Relaxed point defects in SrCa3O4 (Pm-3m)

Each is one defect in a periodic cell, named by the atoms that it adds and removes. Nearby atoms may have rearranged, and its site needn't be the most stable one. Unless it was free, the lattice is the bulk crystal's, which may come from another functional.

One O vacancy (Ca24O31Sr8, charge +2), loosely relaxed in r2SCAN:
63
Lattice="9.802 0 0 0 9.802 0 0 0 9.802" pbc="T T T"
Sr 4.99 0.001 -0.001
O 7.352 0.001 -0.001
Sr 9.715 -0.001 -0.001
Ca 2.452 2.66 -0.001
O 7.352 4.902 -0.001
O 4.835 7.377 -0.001
O 0.067 0.002 2.424
O 4.834 0.001 2.425
O 2.454 2.413 2.41
O 7.355 2.435 2.432
O 0.022 4.904 2.444
O 4.882 4.902 2.444
O 2.451 7.392 2.409
O 7.352 7.367 2.432
Ca 0.016 2.453 2.451
Ca 4.893 2.454 2.452
Ca 2.452 4.9 2.494
Ca 7.353 4.901 2.466
Ca 0.012 7.348 2.453
Ca 4.891 7.348 2.453
Ca 7.354 9.801 2.481
Ca 2.452 0.001 2.66
O 2.452 -0.001 4.9
Sr 4.937 -0.001 4.901
O 7.353 0.001 4.9
Sr 9.769 -0.001 4.9
O 0.023 2.445 4.898
O 4.883 2.444 4.899
Ca 2.452 2.494 4.9
Ca 7.353 2.467 4.899
O 2.451 4.9 4.9
Sr 4.916 4.9 4.9
O 7.352 4.902 4.9
Sr 9.788 4.901 4.9
Ca 2.453 7.305 4.899
Ca 7.354 7.336 4.899
O 0.024 7.357 4.899
O 4.882 7.356 4.899
Ca 2.451 0.001 7.14
Ca 7.351 -0.001 7.319
Ca 0.014 2.454 7.346
Ca 4.893 2.454 7.346
Ca 2.453 4.902 7.306
Ca 7.353 4.901 7.334
Ca 0.014 7.349 7.347
Ca 4.891 7.349 7.347
O 0.068 0.001 7.376
O 4.835 0.001 7.376
O 2.454 2.412 7.389
O 7.355 2.435 7.365
O 0.023 4.902 7.356
O 4.883 4.902 7.356
O 2.453 7.391 7.389
O 7.354 7.367 7.365
O 0.073 2.424 9.799
O 4.838 2.427 9.799
Ca 7.348 2.483 9.799
O 2.451 4.9 9.801
Sr 4.937 4.902 9.801
Sr 9.768 4.899 9.801
Ca 2.452 7.14 9.8
Ca 7.353 7.321 9.8
O 0.072 7.376 9.801

One O vacancy (Ca24O31Sr8), loosely relaxed in r2SCAN:
63
Lattice="9.802 0 0 0 9.802 0 0 0 9.802" pbc="T T T"
Sr 0.006 0.004 0.003
Sr 4.9 0.006 0.002
Sr 0.005 4.897 0.002
Sr 4.898 4.899 0.004
Ca 4.967 2.451 2.45
O 7.355 2.454 2.448
Ca 9.742 2.451 2.45
Ca 7.353 4.925 2.447
O 9.786 4.93 2.449
O 2.452 7.352 2.448
Ca 4.924 7.353 2.448
O 7.353 7.356 2.448
Ca 9.782 7.355 2.448
Ca 2.457 9.737 2.448
Ca 7.354 9.784 2.449
O 4.928 4.926 2.45
Ca 2.447 4.965 2.451
O 4.923 9.786 2.45
O 9.781 9.791 2.45
Sr 0.006 0.005 4.898
Sr 4.898 0.005 4.898
O 4.922 2.453 4.913
Ca 7.354 2.453 4.921
O 9.781 2.452 4.918
Sr 0.004 4.901 4.896
O 2.452 4.922 4.918
Sr 4.9 4.899 4.896
O 7.352 4.905 4.901
Ca 2.452 7.354 4.919
O 4.906 7.352 4.902
Ca 7.353 7.353 4.906
O 9.8 7.354 4.902
O 2.452 9.78 4.914
O 7.352 9.801 4.903
Ca 2.453 2.454 4.963
O 2.454 2.453 7.348
O 7.355 2.453 7.348
Ca 9.784 2.452 7.349
O 4.905 4.906 7.349
Ca 7.352 4.911 7.35
O 9.8 4.906 7.35
O 2.454 7.354 7.348
O 7.355 7.354 7.348
Ca 9.798 7.353 7.35
Ca 2.452 9.784 7.348
O 4.904 -0.001 7.35
O 9.799 -0.001 7.351
Ca 4.924 2.453 7.351
Ca 2.451 4.925 7.352
Ca 4.913 7.353 7.351
Ca 7.353 9.797 7.351
Ca 2.45 2.451 9.735
O 4.928 2.452 9.773
Ca 7.352 2.452 9.778
O 9.787 2.45 9.778
O 2.452 4.928 9.777
O 7.353 4.905 9.796
Ca 2.453 7.355 9.779
O 4.907 7.353 9.796
Ca 7.353 7.352 9.791
O 9.801 7.352 9.797
O 2.452 9.786 9.775
O 7.354 9.801 9.797

One O vacancy (Ca24O31Sr8, charge +1, atomic moments summing to 0.2 μB), loosely relaxed in r2SCAN:
63
Lattice="9.802 0 0 0 9.802 0 0 0 9.802" pbc="T T T"
Sr 9.79 0 -0.001
Ca 2.45 2.582 -0.001
O 2.451 4.9 -0.001
Sr 4.927 4.9 -0.001
Sr 9.777 4.901 -0.001
O 0.031 0.001 2.44
O 4.87 0.001 2.44
O 2.453 2.443 2.441
O 7.354 2.443 2.442
O 0.011 4.902 2.448
O 4.893 4.902 2.448
O 2.452 7.361 2.44
O 7.353 7.358 2.441
Ca 7.353 -0.001 2.46
Ca 0.008 2.453 2.451
Ca 4.899 2.452 2.45
Ca 2.452 4.901 2.484
Ca 7.353 4.9 2.457
Ca 0.008 7.35 2.451
Ca 4.897 7.35 2.451
Ca 2.451 0.001 2.581
O 2.451 0 4.899
Sr 4.927 0 4.9
O 7.352 0.001 4.9
Sr 9.777 0 4.9
O 0.011 2.448 4.899
O 4.893 2.448 4.899
Ca 2.452 2.484 4.9
Ca 7.353 2.459 4.899
O 2.451 4.901 4.9
Sr 4.911 4.901 4.9
O 7.352 4.902 4.899
Sr 9.794 4.901 4.9
Ca 2.453 7.318 4.899
Ca 7.354 7.345 4.898
O 0.012 7.353 4.899
O 4.894 7.353 4.9
Ca 2.452 0 7.216
Ca 7.353 -0.001 7.339
Ca 0.009 2.452 7.348
Ca 4.898 2.453 7.348
Ca 2.453 4.901 7.317
Ca 7.354 4.9 7.342
Ca 0.008 7.35 7.349
Ca 4.898 7.35 7.348
O 0.033 0 7.36
O 4.872 0 7.36
O 2.454 2.442 7.359
O 7.355 2.443 7.357
O 0.011 4.902 7.353
O 4.894 4.902 7.353
O 2.453 7.36 7.358
O 7.354 7.358 7.356
Sr 4.918 0 9.801
O 7.354 0.001 9.801
O 0.033 2.441 9.8
O 4.871 2.441 9.8
Ca 7.351 2.462 9.8
O 7.352 4.902 9.8
Ca 2.453 7.219 9.8
Ca 7.353 7.341 9.8
O 0.035 7.361 9.8
O 4.872 7.361 9.8

One interstitial Cu atom (Ca24CuO32Sr8, charge +1), loosely relaxed in r2SCAN:
65
Lattice="9.802 0 0 0 9.802 0 0 0 9.802" pbc="T T T"
O 2.381 0.038 0.04
Sr 4.852 0 0.001
O 0.047 2.385 0.046
Sr 0 4.855 -0.001
O 7.355 4.889 -0.001
O 4.892 7.354 -0.001
Cu 1.378 1.345 1.373
O 0.039 0.038 2.38
Ca 2.453 4.891 2.449
O 4.904 4.898 2.447
Ca 9.793 7.332 2.43
O 7.357 7.355 2.442
Ca 7.334 9.795 2.431
Ca 4.885 2.449 2.452
O 2.493 2.511 2.499
O 7.285 2.466 2.462
Ca 7.311 4.939 2.453
O 9.763 4.93 2.461
O 2.467 7.282 2.466
Ca 4.946 7.302 2.453
O 4.93 9.758 2.462
Ca 9.556 2.624 2.615
Ca 2.633 9.54 2.634
Sr 0.002 0.001 4.85
O 7.357 -0.001 4.89
Ca 2.454 2.45 4.886
O 4.903 2.446 4.901
Ca 7.313 2.454 4.936
O 9.764 2.461 4.925
O 2.447 4.898 4.9
Sr 4.902 4.901 4.902
O 7.352 4.9 4.9
Sr 9.797 4.923 4.922
Ca 2.454 7.302 4.944
O 0 7.355 4.89
O 4.9 7.351 4.899
Ca 7.354 7.353 4.902
O 2.464 9.756 4.931
Sr 4.927 9.797 4.924
Ca 9.794 2.432 7.328
O 2.465 2.466 7.285
Ca 4.94 2.454 7.31
Ca 2.453 4.94 7.306
Ca 9.792 7.324 7.322
Ca 2.432 9.793 7.332
Ca 7.326 9.789 7.324
O 9.796 9.797 7.293
O 4.891 0 7.355
O 7.356 2.441 7.353
O -0.001 4.889 7.354
O 4.9 4.9 7.351
Ca 7.353 4.9 7.353
O 2.445 7.355 7.355
Ca 4.906 7.353 7.353
O 7.356 7.352 7.352
Ca 2.616 2.626 9.553
Sr 9.682 9.687 9.681
Ca 7.33 2.431 9.792
O 4.925 2.461 9.762
O 2.461 4.931 9.758
Sr 4.923 4.922 9.797
Ca 2.431 7.332 9.793
Ca 7.324 7.323 9.788
O 9.796 7.297 9.795
O 7.295 9.797 9.796

One interstitial Cu atom (Ca24CuO32Sr8, charge +3, atomic moments summing to 1.8 μB), loosely relaxed in r2SCAN:
65
Lattice="9.802 0 0 0 9.802 0 0 0 9.802" pbc="T T T"
O 0.016 7.271 0.007
O 7.293 9.798 0.008
O 2.331 0.2 0.125
O 0.21 2.31 0.135
Cu 1.414 1.399 1.314
O 0.228 0.213 2.326
O 7.276 2.437 2.446
O 4.883 4.868 2.433
Ca 7.293 4.929 2.448
Ca 9.796 7.242 2.435
O 2.456 7.26 2.443
Ca 4.946 7.279 2.449
O 7.377 7.359 2.418
O 4.919 9.757 2.448
Ca 7.26 9.777 2.436
O 2.428 2.421 2.48
Ca 4.91 2.444 2.455
Ca 2.462 4.891 2.457
O 9.773 4.905 2.451
Ca 9.493 2.648 2.685
Ca 2.664 9.478 2.682
Ca 2.462 2.443 4.908
O 4.892 2.427 4.875
Ca 7.292 2.439 4.943
O 9.76 2.446 4.929
O 2.443 4.876 4.875
Sr 4.907 4.89 4.897
O 7.356 4.874 4.879
Sr 9.794 4.922 4.931
Ca 2.461 7.276 4.942
O 4.895 7.34 4.88
Ca 7.349 7.328 4.885
O 0.008 7.357 4.856
O 2.456 9.743 4.925
Sr 4.932 9.778 4.928
O 7.367 9.787 4.858
Sr 9.798 9.787 4.852
O 2.464 2.446 7.247
Ca 4.962 2.44 7.271
Ca 9.792 2.422 7.27
Ca 2.463 4.944 7.271
O 4.894 4.873 7.347
Ca 7.353 4.88 7.337
Ca 4.905 7.331 7.337
O 7.36 7.337 7.347
Ca 9.785 7.297 7.302
O 0.005 9.792 7.286
Ca 2.438 9.774 7.27
Ca 7.311 9.762 7.301
O 7.373 2.411 7.363
O 0.011 4.859 7.362
O 2.433 7.356 7.363
O 4.874 9.791 7.36
Ca 2.711 2.694 9.425
Sr 9.631 9.61 9.63
O 4.935 2.446 9.757
Ca 7.271 2.426 9.78
Sr 9.796 4.834 9.79
O 2.46 4.923 9.756
Sr 4.943 4.926 9.784
O 7.37 4.855 9.8
Ca 2.447 7.259 9.779
Ca 7.312 7.294 9.774
O 4.873 7.357 9.8
Sr 4.858 9.785 9.788

One interstitial Cu atom (Ca24CuO32Sr8, charge +2, atomic moments summing to 0.9 μB), relaxed in r2SCAN:
65
Lattice="9.802 0 0 0 9.802 0 0 0 9.802" pbc="T T T"
O 0.094 2.323 0.037
Sr 0.01 4.825 0
O 0.025 7.261 0.007
Sr 4.865 9.789 -0.001
O 2.369 0.259 0.103
Cu 1.358 1.575 1.224
O 0.085 0.186 2.368
Ca 2.454 4.869 2.447
O 4.879 4.869 2.434
O 2.449 7.284 2.44
Ca 4.925 7.301 2.448
O 7.364 7.342 2.428
Ca 9.794 7.269 2.438
Ca 7.31 9.771 2.43
O 2.487 2.364 2.49
Ca 4.909 2.42 2.451
O 7.264 2.443 2.463
Ca 7.299 4.925 2.451
O 9.774 4.882 2.463
O 4.905 9.745 2.454
Ca 2.573 9.583 2.601
Ca 9.475 2.585 2.724
Ca 2.46 2.423 4.893
O 4.903 2.426 4.885
O 2.445 4.876 4.864
Sr 4.904 4.887 4.891
O 7.352 4.872 4.888
Sr 9.795 4.915 4.932
O 0.004 7.343 4.871
Ca 2.457 7.3 4.917
O 4.897 7.331 4.889
Ca 7.348 7.328 4.891
O 2.458 9.744 4.915
Sr 4.92 9.771 4.912
O 7.356 9.78 4.879
Sr 9.799 9.781 4.86
Ca 7.291 2.427 4.954
O 9.752 2.446 4.957
O 2.48 2.449 7.228
Ca 4.978 2.427 7.266
Ca 9.798 2.404 7.307
Ca 2.459 4.944 7.268
O 4.893 4.868 7.346
Ca 7.364 4.885 7.346
Ca 4.905 7.334 7.337
O 7.359 7.33 7.348
Ca 9.796 7.303 7.317
O 0.003 9.773 7.31
Ca 2.431 9.78 7.288
Ca 7.327 9.761 7.319
O 7.368 2.42 7.352
O 0.015 4.864 7.36
O 2.445 7.352 7.361
O 4.876 9.785 7.355
Ca 2.772 2.662 9.41
O 4.985 2.453 9.739
Sr 9.679 9.617 9.694
Ca 7.321 2.406 9.781
O 2.479 4.911 9.755
Sr 4.959 4.926 9.791
O 7.377 4.865 9.8
Ca 2.447 7.253 9.79
Ca 7.326 7.301 9.782
O 4.876 7.351 9.793
O 7.306 9.778 9.795

One interstitial Be atom (BeCa24O32Sr8, charge +2), loosely relaxed in r2SCAN:
65
Lattice="9.802 0 0 0 9.802 0 0 0 9.802" pbc="T T T"
Ca 7.262 2.413 0.013
Sr 9.798 4.798 0.006
O 7.361 4.856 0.01
O 0 7.277 0.013
Ca 2.416 7.259 0.014
O 4.86 7.356 0.011
Sr 4.802 9.793 0.005
O 7.281 9.799 0.011
O 2.274 0.314 0.33
O 0.322 2.269 0.332
Be 1.309 1.309 1.319
O 0.317 0.314 2.284
O 2.289 2.282 2.296
Ca 4.869 2.423 2.439
Ca 2.428 4.865 2.438
O 4.859 4.854 2.438
Ca 9.801 7.26 2.428
O 7.37 7.365 2.437
Ca 7.263 9.796 2.427
O 7.276 2.444 2.463
Ca 7.294 4.916 2.458
O 9.761 4.935 2.463
O 2.45 7.274 2.462
Ca 4.921 7.29 2.458
O 4.937 9.757 2.463
Ca 9.577 2.618 2.636
Ca 2.623 9.574 2.632
Sr 9.798 9.793 4.811
Ca 2.428 2.424 4.879
O 4.859 2.423 4.869
Ca 7.294 2.438 4.934
O 9.761 2.45 4.949
O 2.429 4.854 4.868
Sr 4.888 4.882 4.899
O 7.338 4.877 4.895
Sr 9.779 4.919 4.931
Ca 2.443 7.29 4.931
O 4.882 7.333 4.895
Ca 7.34 7.335 4.898
O 9.798 7.357 4.871
O 2.454 9.756 4.947
Sr 4.923 9.773 4.932
O 7.361 9.794 4.87
Ca 0 2.411 7.272
O 2.45 2.444 7.287
Ca 4.921 2.437 7.303
Ca 2.444 4.916 7.304
O 4.882 4.876 7.348
Ca 9.778 7.308 7.323
Ca 2.416 9.794 7.27
Ca 7.312 9.772 7.323
O 9.801 9.796 7.288
O 7.37 2.418 7.382
Ca 7.34 4.877 7.354
O 9.799 4.854 7.37
Ca 4.883 7.334 7.354
O 7.344 7.338 7.358
O 2.422 7.364 7.382
O 4.859 9.792 7.37
Ca 2.625 2.619 9.587
Sr 9.66 9.654 9.666
O 4.938 2.449 9.771
O 2.454 4.933 9.771
Sr 4.923 4.918 9.789
Ca 7.312 7.308 9.794

One interstitial F atom (Ca24FO32Sr8, charge -1), loosely relaxed in r2SCAN:
65
Lattice="9.802 0 0 0 9.802 0 0 0 9.802" pbc="T T T"
Sr 0.03 0.026 0.029
Sr 4.905 4.902 0
F 1.382 1.374 1.381
Ca 7.345 4.91 2.436
O 9.793 4.873 2.447
O 4.972 4.968 2.445
Ca 4.913 7.34 2.438
O 7.314 7.312 2.447
Ca 9.765 7.33 2.445
O 4.87 9.79 2.446
Ca 7.325 9.767 2.444
Ca 4.939 2.475 2.476
O 7.363 2.452 2.451
Ca 9.728 2.501 2.501
Ca 2.477 4.935 2.474
O 2.452 7.36 2.452
O 9.576 9.582 2.515
Ca 2.504 9.723 2.505
O 2.762 2.761 2.758
Sr 4.905 0.001 4.902
Ca 7.344 2.437 4.91
O 9.794 2.446 4.871
Ca 2.477 2.476 4.934
Sr 0.002 4.9 4.902
Sr 4.893 4.892 4.892
O 7.351 4.902 4.902
Ca 2.439 7.34 4.912
O 4.904 7.35 4.903
Ca 7.346 7.345 4.899
O 9.788 7.335 4.918
O 2.449 9.791 4.87
O 7.338 9.787 4.919
Sr 9.792 9.79 4.892
O 4.97 2.445 4.97
O 2.446 4.968 4.968
Ca 4.91 2.438 7.345
O 7.313 2.447 7.313
Ca 9.766 2.443 7.328
Ca 2.438 4.91 7.341
O 4.903 4.902 7.35
Ca 7.346 4.898 7.345
O 9.788 4.917 7.336
O 2.449 7.312 7.312
Ca 4.9 7.345 7.345
O 7.342 7.339 7.339
Ca 2.447 9.766 7.327
O 4.922 9.788 7.336
O 9.786 9.783 7.346
O 2.451 2.452 7.361
Ca 9.792 7.354 7.356
Ca 7.359 9.789 7.356
O 9.582 2.514 9.583
O 2.517 9.579 9.576
Ca 2.502 2.504 9.73
O 4.872 2.446 9.793
Ca 7.328 2.444 9.765
O 2.448 4.872 9.791
O 7.338 4.918 9.786
Sr 9.792 4.892 9.791
Ca 2.447 7.329 9.764
O 4.921 7.336 9.788
O 9.784 7.345 9.782
Ca 7.358 7.356 9.788
Sr 4.893 9.791 9.79
O 7.346 9.781 9.78

One interstitial F atom (Ca24FO32Sr8, charge +1), loosely relaxed in r2SCAN:
65
Lattice="9.802 0 0 0 9.802 0 0 0 9.802" pbc="T T T"
O 0.027 2.425 0.004
O 4.878 2.422 0.003
Ca 2.451 5.064 2.202
F 2.457 2.299 2.351
Ca 4.972 2.429 2.429
O 7.351 2.416 2.42
Ca 9.725 2.428 2.429
O 4.908 4.885 2.384
Ca 7.35 4.885 2.418
O 9.793 4.884 2.384
Ca 4.942 7.325 2.416
O 7.354 7.328 2.401
Ca 9.766 7.324 2.414
O 2.453 7.353 2.405
Ca 2.451 9.692 2.396
O 0.023 9.799 2.424
O 4.882 9.799 2.423
Ca 7.352 9.757 2.419
O 2.447 4.247 4.23
Sr 0.04 4.846 4.846
Sr 4.865 4.846 4.846
O 4.909 7.314 4.848
O 9.794 7.314 4.848
O 2.45 9.755 4.841
O 4.906 2.387 4.88
Ca 7.351 2.421 4.887
O 9.795 2.387 4.88
O 7.354 4.86 4.855
Ca 7.351 7.299 4.864
Ca 2.451 7.465 4.882
Sr 4.932 9.752 4.876
O 7.351 9.765 4.859
Sr 9.769 9.753 4.876
Ca 2.452 2.206 5.03
O 2.454 5.255 5.287
O 2.451 2.403 7.345
Ca 4.937 2.417 7.319
O 7.352 2.404 7.332
Ca 9.767 2.413 7.318
O 4.912 4.848 7.314
O 9.791 4.846 7.314
Ca 7.351 4.864 7.295
Ca 4.911 7.306 7.306
O 7.354 7.315 7.313
Ca 9.796 7.304 7.307
O 0.01 9.766 7.324
O 4.89 9.769 7.324
Ca 7.351 9.753 7.32
O 2.452 7.352 7.355
Ca 2.449 9.739 7.367
Ca 2.451 4.876 7.484
Ca 2.452 2.392 9.685
Sr 4.932 4.873 9.75
Ca 7.35 7.319 9.747
Ca 2.449 7.381 9.733
Ca 7.352 2.415 9.76
O 2.45 4.826 9.765
O 7.351 4.856 9.763
Sr 9.77 4.875 9.751
O 0.014 7.324 9.767
O 4.886 7.323 9.767
O 2.453 9.783 9.781
Sr 4.92 9.774 9.773
O 7.353 9.77 9.772
Sr 9.787 9.776 9.774

One interstitial F atom (Ca24FO32Sr8, atomic moments summing to 0.9 μB), relaxed in r2SCAN:
65
Lattice="9.802 0 0 0 9.802 0 0 0 9.802" pbc="T T T"
Sr 0.064 0.063 0.064
F 1.559 1.568 1.567
Ca 5.023 2.432 2.433
O 7.339 2.444 2.444
O 4.924 4.921 2.438
Ca 7.331 4.922 2.435
O 9.791 4.871 2.441
Ca 2.437 5.015 2.434
O 2.445 7.337 2.445
Ca 4.921 7.33 2.435
O 7.315 7.314 2.445
Ca 9.749 7.343 2.439
Ca 7.342 9.745 2.44
O 4.872 9.789 2.439
Ca 9.64 2.496 2.497
Ca 2.496 9.644 2.493
O 9.631 9.631 2.5
O 2.802 2.789 2.79
O 4.924 2.437 4.923
Ca 7.331 2.435 4.923
O 9.792 2.439 4.87
O 2.437 4.923 4.923
Sr 4.882 4.88 4.88
O 7.344 4.891 4.892
Sr 9.794 4.897 4.898
Ca 2.436 7.33 4.922
O 4.892 7.342 4.891
Ca 7.342 7.341 4.902
O 9.793 7.334 4.908
O 2.439 9.792 4.868
Sr 4.897 9.792 4.896
O 7.335 9.792 4.907
Sr 9.784 9.782 4.893
Ca 2.437 2.434 5.016
O 2.446 2.444 7.338
Ca 4.921 2.435 7.331
O 7.316 2.445 7.314
Ca 9.75 2.439 7.34
Ca 2.436 4.921 7.331
O 4.892 4.891 7.342
Ca 7.342 4.901 7.342
O 9.793 4.908 7.335
O 2.446 7.316 7.316
Ca 4.903 7.341 7.341
O 7.34 7.339 7.338
Ca 2.443 9.749 7.342
O 4.91 9.791 7.334
Ca 9.784 7.361 7.363
Ca 7.365 9.783 7.361
O 9.794 9.79 7.356
Ca 2.498 2.493 9.645
O 9.63 2.498 9.628
O 2.502 9.634 9.633
Ca 7.342 2.44 9.745
Ca 2.443 7.343 9.748
O 4.873 2.438 9.791
O 2.44 4.869 9.792
Sr 4.897 4.897 9.793
O 7.336 4.907 9.792
Sr 9.786 4.892 9.784
O 4.91 7.334 9.791
Ca 7.365 7.36 9.782
O 9.792 7.355 9.789
Sr 4.897 9.783 9.783
O 7.36 9.787 9.788

One interstitial Zn atom (Ca24O32Sr8Zn, charge +2), loosely relaxed in r2SCAN:
65
Lattice="9.802 0 0 0 9.802 0 0 0 9.802" pbc="T T T"
Sr 4.845 0.005 0.004
O 7.283 0.011 0.011
Sr 0.004 4.846 0.004
O 7.365 4.886 0.005
O 0.012 7.282 0.01
O 4.893 7.365 0.005
O 2.351 0.114 0.119
O 0.13 2.35 0.122
Zn 1.312 1.302 1.303
O 0.125 0.12 2.35
O 2.425 2.42 2.424
O 4.886 4.884 2.439
Ca 9.795 7.311 2.436
O 7.36 7.361 2.441
Ca 7.311 9.798 2.436
Ca 4.891 2.451 2.452
O 7.28 2.466 2.465
Ca 2.453 4.892 2.452
Ca 7.298 4.942 2.46
O 9.763 4.935 2.468
O 2.465 7.275 2.466
Ca 4.943 7.296 2.46
O 4.937 9.761 2.469
Ca 9.519 2.67 2.671
Ca 2.673 9.513 2.673
Sr 0.004 0.004 4.845
O 7.365 0.004 4.888
O 4.886 2.438 4.884
Ca 2.453 2.451 4.891
Ca 7.299 2.457 4.941
O 9.762 2.469 4.936
O 2.44 4.884 4.885
Sr 4.898 4.897 4.897
O 7.347 4.897 4.899
Sr 9.789 4.937 4.936
Ca 2.461 7.295 4.943
O 4.901 7.346 4.899
O 0.006 7.365 4.889
Ca 7.358 7.353 4.899
O 2.47 9.759 4.937
Sr 4.938 9.789 4.937
O 0.011 0.008 7.282
Ca 9.796 2.435 7.309
O 2.465 2.468 7.276
Ca 4.942 2.457 7.296
Ca 2.461 4.945 7.295
O 4.901 4.898 7.346
Ca 9.792 7.311 7.311
Ca 2.439 9.798 7.31
Ca 7.315 9.795 7.311
O 4.891 0.003 7.365
O 7.36 2.441 7.361
O 0.007 4.886 7.365
Ca 7.357 4.9 7.355
O 2.439 7.362 7.36
Ca 4.899 7.353 7.356
O 7.359 7.361 7.36
Ca 2.673 2.674 9.513
Sr 9.616 9.615 9.615
Ca 7.31 2.435 9.796
O 4.938 2.469 9.76
O 2.469 4.936 9.76
Sr 4.937 4.938 9.789
Ca 2.438 7.312 9.796
Ca 7.315 7.31 9.794

One interstitial Zn atom (Ca24O32Sr8Zn), loosely relaxed in r2SCAN:
65
Lattice="9.802 0 0 0 9.802 0 0 0 9.802" pbc="T T T"
Zn 2.252 2.264 2.257
Ca 5.091 2.397 2.401
O 7.31 2.412 2.412
Ca 9.486 2.413 2.413
O 9.796 4.837 2.418
Ca 7.331 4.936 2.419
Ca 2.41 5.092 2.403
O 5.087 5.094 2.358
O 2.414 7.311 2.416
Ca 4.938 7.334 2.419
O 7.343 7.34 2.412
Ca 9.71 7.313 2.424
Ca 2.415 9.488 2.408
Ca 7.312 9.706 2.425
O 9.674 9.677 2.425
O 4.835 9.796 2.418
O 3.293 3.29 3.295
O 9.794 2.418 4.833
Sr 4.785 4.782 4.782
O 2.421 9.795 4.833
Ca 7.331 2.418 4.937
O 7.312 4.873 4.874
Sr 9.78 4.873 4.873
Ca 2.421 7.334 4.936
O 4.879 7.31 4.875
Ca 7.299 7.295 4.887
O 9.75 7.325 4.871
O 7.328 9.747 4.872
Sr 4.877 9.776 4.874
Sr 9.768 9.765 4.858
Ca 2.406 2.397 5.091
O 5.09 2.358 5.094
O 2.361 5.096 5.096
O 2.411 2.412 7.312
Ca 4.942 2.417 7.334
O 7.343 2.412 7.341
Ca 9.711 2.423 7.31
Ca 2.421 4.937 7.335
O 4.876 4.871 7.31
Ca 7.299 4.888 7.295
O 9.751 4.87 7.326
O 2.414 7.342 7.343
Ca 4.889 7.294 7.294
O 7.323 7.321 7.321
Ca 9.748 7.319 7.32
Ca 2.425 9.708 7.311
O 4.872 9.748 7.326
Ca 7.323 9.746 7.321
O 9.773 9.77 7.317
Ca 2.421 2.415 9.489
Ca 7.312 2.423 9.707
O 9.668 2.424 9.672
O 7.328 4.871 9.748
Ca 2.426 7.313 9.708
O 4.872 7.325 9.748
Ca 7.324 7.32 9.745
O 2.428 9.673 9.674
O 4.834 2.418 9.796
O 2.421 4.834 9.798
Sr 4.877 4.875 9.776
Sr 9.768 4.857 9.767
O 9.772 7.315 9.77
Sr 4.861 9.764 9.765
O 7.318 9.768 9.771
Sr 9.792 9.789 9.792

One interstitial Zn atom (Ca24O32Sr8Zn, charge -2, atomic moments summing to 0.9 μB), loosely relaxed in r2SCAN:
65
Lattice="9.802 0 0 0 9.802 0 0 0 9.802" pbc="T T T"
Zn 2.317 2.313 2.321
O 5.105 5.115 2.327
Ca 5.025 2.378 2.377
O 7.3 2.409 2.411
Ca 9.539 2.427 2.416
Ca 7.326 4.927 2.418
O 9.681 4.948 2.429
Ca 2.396 5.013 2.394
O 2.412 7.29 2.409
Ca 4.927 7.332 2.418
O 7.344 7.343 2.409
Ca 9.717 7.309 2.42
Ca 2.406 9.528 2.42
O 9.66 9.649 2.403
O 4.953 9.686 2.429
Ca 7.314 9.716 2.42
O 3.416 3.391 3.393
Sr 4.788 4.78 4.78
Sr 9.794 9.794 4.832
Ca 7.327 2.417 4.927
O 7.307 4.884 4.882
Sr 9.774 4.868 4.868
Ca 2.42 7.324 4.927
O 4.884 7.306 4.884
Ca 7.301 7.305 4.875
O 9.732 7.335 4.88
O 7.337 9.731 4.879
Sr 4.869 9.777 4.867
Ca 2.394 2.401 5.018
O 9.68 2.431 4.956
O 2.432 9.676 4.952
O 5.108 2.328 5.119
O 2.329 5.097 5.102
O 2.411 2.407 7.296
Ca 4.927 2.417 7.334
O 7.344 2.41 7.345
Ca 9.718 2.421 7.311
Ca 2.42 4.927 7.327
O 4.883 4.884 7.306
Ca 7.301 4.876 7.301
O 9.732 4.88 7.334
O 2.411 7.338 7.34
Ca 4.878 7.303 7.299
O 7.319 7.318 7.317
Ca 9.752 7.316 7.312
Ca 2.42 9.717 7.312
O 4.88 9.732 7.334
Ca 7.313 9.753 7.312
O 9.753 9.753 7.308
Ca 2.411 2.427 9.535
O 4.95 2.43 9.689
Ca 7.313 2.42 9.717
O 9.656 2.405 9.658
O 2.432 4.945 9.682
O 7.336 4.88 9.73
Ca 2.421 7.311 9.716
O 4.881 7.335 9.729
O 2.406 9.647 9.655
Sr 9.791 4.835 9.79
Sr 4.873 4.87 9.775
Ca 7.313 7.316 9.751
O 9.751 7.308 9.75
Sr 4.833 9.789 9.789
O 7.311 9.752 9.751
Sr 9.785 9.781 9.781

One interstitial Zn atom (Ca24O32Sr8Zn, charge -4), loosely relaxed in r2SCAN:
65
Lattice="9.802 0 0 0 9.802 0 0 0 9.802" pbc="T T T"
Sr 0.023 4.81 0.03
Zn 2.272 2.352 2.339
Ca 5.002 2.352 2.348
O 5.094 5.152 2.321
O 7.284 2.411 2.411
Ca 9.55 2.4 2.4
Ca 7.309 4.924 2.414
Ca 2.45 5.015 2.426
O 9.597 5.018 2.428
O 2.404 7.317 2.404
Ca 4.93 7.341 2.413
O 7.329 7.349 2.412
Ca 9.716 7.31 2.416
Ca 2.405 9.573 2.427
O 9.62 9.631 2.383
O 4.959 9.661 2.434
Ca 7.308 9.717 2.416
O 3.487 3.393 3.411
Sr 0.018 0.027 4.81
Sr 4.807 4.782 4.787
Sr 9.789 4.842 4.84
Ca 7.313 2.415 4.926
O 7.308 4.885 4.884
Ca 2.416 7.32 4.924
O 4.898 7.308 4.889
Ca 7.319 7.309 4.868
O 9.746 7.337 4.88
O 7.34 9.727 4.878
Sr 4.871 9.78 4.87
Ca 2.434 2.415 5.013
O 9.604 2.428 5.018
O 2.451 9.623 4.991
O 2.34 5.107 5.098
O 5.108 2.319 5.157
O 2.405 2.406 7.311
Ca 4.928 2.414 7.342
Ca 9.717 2.418 7.312
Ca 2.417 4.921 7.318
O 4.896 4.887 7.307
Ca 7.321 4.865 7.311
O 9.746 4.877 7.336
O 2.412 7.336 7.331
Ca 4.878 7.302 7.303
O 7.325 7.317 7.319
Ca 9.764 7.305 7.306
Ca 2.413 9.717 7.305
O 4.884 9.724 7.339
O 9.754 9.741 7.301
Ca 7.321 9.758 7.31
O 7.333 2.411 7.352
Ca 2.394 2.41 9.566
O 9.627 2.379 9.635
O 2.448 5.006 9.613
O 2.396 9.629 9.623
O 4.971 2.43 9.657
Ca 7.311 2.415 9.718
O 7.338 4.877 9.729
Ca 2.411 7.308 9.716
O 4.886 7.338 9.726
O 9.752 7.3 9.742
O 7.306 9.746 9.748
Sr 4.863 4.864 9.778
Ca 7.319 7.307 9.759
Sr 4.824 9.796 9.796
Sr 9.776 9.769 9.774
